Relaxed structures: Cmcm HfSi2(021) on Cmc21 BaMgF4(010)

4 cells of HfSi2(021) on 5 of BaMgF4(010), with [100] along [10-1]; the film is strained by +5.0% and −5.0% in the plane and +0.5% along its normal. The learned potential PET-MAD placed the film on the substrate, for up to three pairs of terminations. DFT then relaxed up to 6 Å on each side of the interface, with the rest of the substrate held and the rest of the film rigid, and the same atoms of each slab alone.

The interface (30 Ba, 120 F, 32 Hf, 30 Mg and 64 Si atoms), relaxed in r2SCAN+rVV10:
276
Lattice="4.1085 5.7646 0 -12.3255 11.5293 0 0 0 48" pbc="T T F"
F -2.054 4.315 6.903
F 2.054 4.315 6.903
F -10.271 10.079 6.903
F -6.163 10.079 6.903
F -2.054 10.079 6.903
F -6.163 7.196 7.279
F -2.054 7.196 7.279
F 2.054 7.196 7.279
F -10.271 12.96 7.279
F -6.163 12.96 7.279
Ba -0.003 2.891 7.767
Ba -8.22 8.656 7.767
Ba -4.111 8.656 7.767
Ba -0.003 8.656 7.767
Ba -8.22 14.42 7.767
Mg -2.053 5.606 8.344
Mg 2.055 5.606 8.344
Mg -10.271 11.371 8.344
Mg -6.162 11.371 8.344
Mg -2.054 11.371 8.344
F -4.109 5.572 8.515
F 0 5.572 8.515
F -8.217 11.337 8.515
F -4.109 11.337 8.515
F -8.217 17.101 8.515
F -2.055 3.886 9.425
F 2.054 3.886 9.425
F -10.272 9.651 9.425
F -6.163 9.651 9.425
F -2.055 9.651 9.425
F -6.163 6.725 9.977
F -2.054 6.726 9.977
F 2.054 6.726 9.977
F -10.271 12.49 9.977
F -6.163 12.49 9.977
F 0.001 2.664 10.806
F -8.216 8.429 10.806
F -4.108 8.429 10.806
F 0.001 8.429 10.806
F -8.216 14.194 10.806
Mg -2.053 2.69 10.948
Mg -6.161 8.455 10.948
Mg -2.053 8.455 10.948
Mg -10.27 14.22 10.948
Mg -6.161 14.22 10.948
Ba -4.109 5.752 11.776
Ba 0 5.752 11.776
Ba -8.217 11.516 11.776
Ba -4.109 11.516 11.776
Ba -8.217 17.281 11.776
F -2.054 4.199 12.135
F 2.054 4.199 12.135
F -10.271 9.963 12.135
F -6.163 9.963 12.135
F -2.054 9.963 12.135
F -6.163 7.279 12.503
F -2.054 7.279 12.503
F 2.054 7.279 12.503
F -10.271 13.044 12.503
F -6.163 13.044 12.503
F -4.109 4.397 14.025
F 0 4.397 14.025
F -8.217 10.162 14.025
F -4.109 10.162 14.025
F -8.217 15.926 14.025
F 0 1.317 14.393
F -4.109 7.081 14.393
F 0 7.081 14.393
F -8.217 12.846 14.393
F -4.109 12.846 14.393
Ba -2.054 2.869 14.752
Ba -6.163 8.634 14.752
Ba -2.054 8.634 14.752
Ba -10.271 14.399 14.752
Ba -6.163 14.399 14.752
Mg -4.109 5.569 15.578
Mg 0 5.569 15.578
Mg -8.217 11.334 15.578
Mg -4.109 11.334 15.578
Mg -8.217 17.099 15.578
F -2.054 5.54 15.702
F 2.054 5.54 15.702
F -10.271 11.304 15.702
F -6.163 11.304 15.702
F -2.054 11.304 15.702
F 0 3.819 16.508
F -8.217 9.584 16.508
F -4.109 9.584 16.508
F 0 9.584 16.508
F -8.217 15.349 16.508
F 0 0.937 17.143
F -4.109 6.702 17.143
F 0 6.702 17.143
F -8.217 12.466 17.143
F -4.109 12.466 17.143
F -2.054 2.657 17.948
F -6.163 8.422 17.948
F -2.054 8.422 17.948
F -10.271 14.187 17.948
F -6.163 14.187 17.948
Mg 0 2.687 18.072
Mg -8.217 8.452 18.072
Mg -4.109 8.452 18.072
Mg 0 8.452 18.072
Mg -8.217 14.216 18.072
Ba -2.054 5.752 18.899
Ba 2.054 5.752 18.899
Ba -10.271 11.516 18.899
Ba -6.163 11.516 18.899
Ba -2.054 11.516 18.899
F -4.109 4.199 19.257
F 0 4.199 19.257
F -8.217 9.963 19.257
F -4.109 9.963 19.257
F -8.217 15.728 19.257
F 0 1.515 19.625
F -4.109 7.279 19.625
F 0 7.279 19.625
F -8.217 13.044 19.625
F -4.108 13.044 19.625
F -2.054 4.397 21.147
F 2.054 4.397 21.147
F -10.271 10.162 21.147
F -6.163 10.162 21.147
F -2.054 10.162 21.147
F -6.163 7.081 21.515
F -2.054 7.081 21.515
F 2.054 7.081 21.515
F -10.271 12.846 21.515
F -6.163 12.846 21.515
Ba 0.01 2.863 21.866
Ba -8.226 8.643 21.861
Ba -4.112 8.63 21.877
Ba 0.013 8.622 21.898
Ba -8.227 14.393 21.886
Mg -2.037 5.578 22.707
Mg 2.103 5.574 22.715
Mg -10.333 11.332 22.709
Mg -6.154 11.339 22.705
Mg -2.069 11.338 22.694
F -8.224 17.019 22.712
F -4.115 11.286 22.817
F -4.104 5.537 22.878
F 0.017 5.614 22.875
F -8.224 11.344 22.868
F -1.965 3.829 23.637
F 1.958 3.798 23.619
F -10.191 9.55 23.617
F -6.204 9.594 23.683
F -2.093 9.604 23.659
F -6.192 6.784 24.211
F -2.068 6.741 24.291
F 2.177 6.763 24.271
F -6.083 12.437 24.313
F -10.435 12.475 24.282
F -8.218 14.007 24.799
F 0.012 8.462 24.961
F -4.083 8.447 25.204
Mg -10.166 14.226 25.239
Mg -6.27 14.205 25.237
Mg -2.075 2.736 25.265
F 0.033 2.775 25.333
F -8.282 8.447 25.252
Mg -6.197 8.473 25.309
Mg -1.988 8.475 25.263
Ba -8.297 11.36 25.717
Ba 0.129 5.608 25.804
Ba -4.138 5.798 25.864
Ba -4.105 11.473 25.96
F 2.293 4.336 26.2
F -10.477 10.065 26.226
F -2.078 4.376 26.266
F -2 10.039 26.345
F -6.191 10.064 26.367
Ba 0.022 0.308 26.494
F -6.194 7.163 26.71
F 1.84 7.337 26.787
F -9.997 13.038 26.787
F -6.467 13.047 26.85
F -1.772 7.257 26.856
Si -1.361 7.399 28.894
Si -7.271 13.23 28.925
Si -3.25 4.54 29.019
Si -9.47 10.227 29.007
Si 0.122 2.605 29.359
Si 2.166 5.408 29.403
Si -6.003 8.358 29.383
Si -3.997 11.21 29.414
Hf -9.92 12.709 30.021
Hf -1.745 9.802 30.097
Hf -7.894 15.58 30.141
Hf -3.796 6.958 30.157
Hf 1.323 7.912 30.217
Hf -6.872 10.82 30.246
Hf -0.709 5.051 30.271
Hf -4.799 13.676 30.323
Si -0.366 0.795 30.943
Si 1.696 3.636 30.967
Si -6.521 6.547 30.957
Si -4.474 9.44 30.999
Si -3.433 4.61 31.327
Si -1.346 7.5 31.309
Si -9.567 10.403 31.32
Si -7.524 13.258 31.308
Si -1.566 3.512 32.266
Si 0.5 6.412 32.273
Si -7.699 9.3 32.278
Si -5.679 12.164 32.292
Si -2.681 10.369 32.649
Si -10.892 13.24 32.622
Si -4.748 7.488 32.667
Si -8.846 16.136 32.651
Hf -2.397 6.064 33.33
Hf -0.344 8.941 33.344
Hf -8.552 11.832 33.339
Hf -6.508 14.711 33.327
Hf -1.267 1.28 33.612
Hf 0.785 4.158 33.606
Hf -7.434 7.045 33.615
Hf -5.378 9.93 33.633
Si -5.098 5.639 34.285
Si -3.041 8.524 34.287
Si -11.257 11.406 34.276
Si -9.209 14.29 34.28
Si -2.122 3.798 34.629
Si -0.067 6.681 34.629
Si -8.284 9.563 34.629
Si -6.23 12.445 34.629
Si -0.172 2.7 35.585
Si 1.882 5.582 35.585
Si -6.335 8.464 35.585
Si -4.28 11.347 35.585
Si -3.356 6.615 35.918
Si -1.302 9.497 35.918
Si -9.518 12.38 35.918
Si -7.464 15.262 35.918
Hf -1.013 5.207 36.599
Hf 1.041 8.09 36.599
Hf -7.176 10.972 36.599
Hf -5.122 13.854 36.599
Hf 0.134 0.425 36.868
Hf 2.188 3.308 36.868
Hf -6.029 6.19 36.868
Hf -3.974 9.072 36.868
Si -3.705 4.773 37.535
Si -1.651 7.655 37.535
Si -9.868 10.538 37.535
Si -7.813 13.42 37.535
Si -0.724 2.963 37.918
Si 1.33 5.845 37.918
Si -6.887 8.727 37.918
Si -4.833 11.61 37.918
Si 1.192 1.87 38.886
Si 3.246 4.753 38.886
Si -4.971 7.635 38.886
Si -2.917 10.517 38.886
Si -1.912 5.703 39.245
Si 0.143 8.585 39.245
Si -8.075 11.468 39.245
Si -6.02 14.35 39.245
Hf 0.493 4.325 39.923
Hf 2.547 7.207 39.923
Hf -5.67 10.089 39.923
Hf -3.616 12.972 39.923
Hf -4.616 5.32 40.077
Hf -2.562 8.202 40.077
Hf -10.779 11.085 40.077
Hf -8.725 13.967 40.077
Si -2.396 3.9 40.808
Si -0.341 6.782 40.808
Si -8.559 9.665 40.808
Si -6.504 12.547 40.808
Si 1.031 1.967 41.217
Si 3.085 4.849 41.217
Si -5.132 7.732 41.217
Si -3.078 10.614 41.217

The strained slab of Cmcm HfSi2(021) alone (32 Hf and 64 Si atoms), relaxed in r2SCAN+rVV10:
96
Lattice="4.1085 5.7646 0 -12.3255 11.5293 0 0 0 25.6" pbc="T T F"
Si -3.237 4.503 6.69
Si -1.183 7.386 6.69
Si -9.4 10.268 6.69
Si -7.346 13.15 6.69
Si 0.185 2.552 7.049
Si 2.239 5.435 7.049
Si -5.978 8.317 7.049
Si -3.924 11.199 7.049
Hf -3.751 6.925 7.811
Hf -1.697 9.807 7.811
Hf -9.914 12.69 7.811
Hf -7.86 15.572 7.811
Hf -0.66 5.012 7.969
Hf 1.394 7.894 7.969
Hf -6.823 10.777 7.969
Hf -4.768 13.659 7.969
Si -0.319 0.769 8.656
Si 1.736 3.651 8.656
Si -6.481 6.534 8.656
Si -4.427 9.416 8.656
Si -3.363 4.591 9.009
Si -1.309 7.473 9.009
Si -9.525 10.355 9.009
Si -7.471 13.238 9.009
Si -1.503 3.495 9.974
Si 0.551 6.377 9.974
Si -7.666 9.26 9.974
Si -5.612 12.142 9.974
Si -4.699 7.468 10.34
Si -2.645 10.35 10.34
Si -10.862 13.232 10.34
Si -8.807 16.115 10.34
Hf -2.359 6.044 11.024
Hf -0.305 8.926 11.024
Hf -8.522 11.809 11.024
Hf -6.468 14.691 11.024
Hf -1.227 1.258 11.315
Hf 0.827 4.141 11.315
Hf -7.39 7.023 11.315
Hf -5.336 9.905 11.315
Si -5.055 5.621 11.977
Si -3.001 8.504 11.977
Si -11.218 11.386 11.977
Si -9.164 14.268 11.977
Si -2.08 3.777 12.322
Si -0.025 6.66 12.322
Si -8.242 9.542 12.322
Si -6.188 12.425 12.322
Si -0.13 2.679 13.279
Si 1.924 5.561 13.279
Si -6.293 8.444 13.279
Si -4.239 11.326 13.279
Si -3.314 6.594 13.611
Si -1.26 9.477 13.611
Si -9.477 12.359 13.611
Si -7.422 15.241 13.611
Hf -0.971 5.187 14.292
Hf 1.083 8.069 14.292
Hf -7.134 10.951 14.292
Hf -5.08 13.834 14.292
Hf 0.176 0.405 14.561
Hf 2.23 3.287 14.561
Hf -5.987 6.169 14.561
Hf -3.932 9.052 14.561
Si -3.663 4.752 15.228
Si -1.609 7.635 15.228
Si -9.826 10.517 15.228
Si -7.771 13.399 15.228
Si -0.682 2.942 15.612
Si 1.372 5.824 15.612
Si -6.845 8.707 15.612
Si -4.791 11.589 15.612
Si 1.234 1.85 16.579
Si 3.288 4.732 16.579
Si -4.929 7.614 16.579
Si -2.875 10.496 16.579
Si -1.87 5.683 16.938
Si 0.184 8.565 16.938
Si -8.033 11.447 16.938
Si -5.978 14.329 16.938
Hf -1.52 1.422 17.616
Hf 0.535 4.304 17.616
Hf -7.682 7.186 17.616
Hf -5.628 10.069 17.616
Hf -4.574 5.299 17.77
Hf -2.52 8.182 17.77
Hf -10.737 11.064 17.77
Hf -8.683 13.946 17.77
Si -2.354 3.879 18.501
Si -0.3 6.762 18.501
Si -8.517 9.644 18.501
Si -6.462 12.526 18.501
Si 1.073 1.946 18.91
Si 3.127 4.829 18.91
Si -5.09 7.711 18.91
Si -3.036 10.593 18.91
